Relaxed point defects in ZnMnSi2O6 (P21/c)

Each is one defect in a periodic cell, named by the atoms that it adds and removes. Nearby atoms may have rearranged, and its site needn't be the most stable one. Unless it was free, the lattice is the bulk crystal's, which may come from another functional.

One O vacancy (Mn12O71Si24Zn12), relaxed in r2SCAN+U:
119
Lattice="-1.704 -8.9896 4.988 4.6776 -8.9896 14.9323 -13.1977 -8.9896 10.0077" pbc="T T T"
Si -0.775 -1.407 1.136
O -1.73 -2.294 2.13
O -2.306 -4.466 3.307
Si -1.67 -3.031 3.603
O -0.169 -3.053 4.216
O -5.142 -4.389 4.322
O -0.794 -6.803 5.386
O -3.211 -5.817 5.825
O -3.109 -8.951 5.853
Zn -4.59 -7.611 6.318
Si -7.524 -5.972 6.309
Si -1.658 -5.735 6.33
O -5.984 -5.954 6.823
O 1.304 -6.382 7.565
O -1.639 -6.428 7.882
O -8.905 -8.883 8.15
O -4.1 -7.471 8.282
Zn -0.482 -10.336 8.659
Mn -5.439 -9.109 8.809
Si -8.364 -7.527 8.805
Si 1.427 -7.511 8.784
Si -2.573 -7.445 8.828
O -1.931 -8.891 9.062
O -6.822 -7.545 9.318
O -4.332 -11.124 9.587
O -7.25 -10.886 9.895
O 0.452 -7.033 10.035
O 0.083 -10.298 10.561
O -9.752 -10.429 10.653
O -4.817 -8.976 10.837
Si -4.225 -10.437 11.096
Mn -1.363 -8.929 11.103
Zn -1.827 -12.654 11.19
Zn -11.128 -12.113 11.156
Si -8.215 -10.452 11.169
Mn -6.384 -13.317 11.326
O -2.698 -10.55 11.618
O -12.451 -10.442 11.692
O 2.174 -9.106 11.81
O -5.162 -11.349 12.094
O -8.105 -11.592 12.382
O -10.187 -15.38 12.581
O -0.892 -12.131 13.086
O -10.608 -12.016 13.144
O -0.841 -8.902 13.113
O -5.734 -13.474 13.337
Mn -11.961 -13.584 13.634
Si -5.071 -12.048 13.6
Si 0.658 -12.049 13.581
Zn -2.196 -10.388 13.594
Mn -2.162 -13.719 13.719
Si -9.072 -12.006 13.665
Zn -7.18 -14.833 13.812
Mn 2.622 -9.126 13.801
O -3.528 -12.084 14.1
O 1.233 -13.392 14.248
O -8.556 -13.378 14.311
O -5.979 -11.122 14.6
O 0.78 -10.916 14.807
O -11.029 -16.1 15.076
O -4.223 -15.763 15.324
O -11.562 -13.62 15.65
O -1.676 -13.565 15.692
O -6.707 -14.928 15.803
Mn -12.803 -17.821 16.145
Zn -3.068 -12.098 16.125
Zn -8.011 -16.613 16.299
Si -10.942 -14.956 16.284
Si -1.136 -14.95 16.293
Si -5.178 -14.894 16.334
Mn -8.063 -13.31 16.32
Mn 1.717 -13.337 16.252
O -4.549 -13.447 16.605
O -9.367 -18.086 16.807
O -9.405 -14.91 16.796
O 0.403 -14.944 16.797
O -0.031 -11.59 17.331
O -2.109 -15.396 17.552
O -5.08 -15.612 17.825
O -12.299 -17.855 18.131
O -7.546 -16.504 18.285
O 2.256 -16.481 18.286
O -7.405 -13.458 18.321
Mn -3.875 -13.614 18.595
Mn -8.902 -18.113 18.819
Si -6.016 -16.533 18.816
Si -1.997 -16.536 18.758
Zn -8.864 -14.834 18.789
Zn 0.941 -14.818 18.781
O -5.374 -17.979 19.062
O -10.238 -16.518 19.317
O -0.458 -16.536 19.286
O -10.636 -19.868 19.869
O -2.968 -16.108 20.037
O -5.928 -15.834 20.321
O -3.391 -19.431 20.581
O -8.227 -17.955 20.812
Si -1.848 -19.455 21.094
Si -11.624 -19.415 21.133
Si -7.602 -19.401 21.084
Mn -4.713 -17.817 21.069
Zn -9.699 -16.607 21.31
O -6.071 -19.425 21.61
O -1.277 -18.102 21.738
O -8.547 -20.298 22.084
O -11.571 -20.586 22.324
O -4.239 -21.003 23.097
Si -8.46 -21.01 23.578
Si -2.697 -21 23.602
Zn -5.605 -19.313 23.601
O -6.931 -20.993 24.11
O -7.075 -17.949 24.095
O -9.393 -20.097 24.58
O -5.091 -22.589 25.584
O -10.095 -23.92 25.768
Si -8.568 -23.905 26.306
O -7.926 -22.46 26.564
O -8.48 -24.596 27.81
Si -9.414 -25.49 28.827
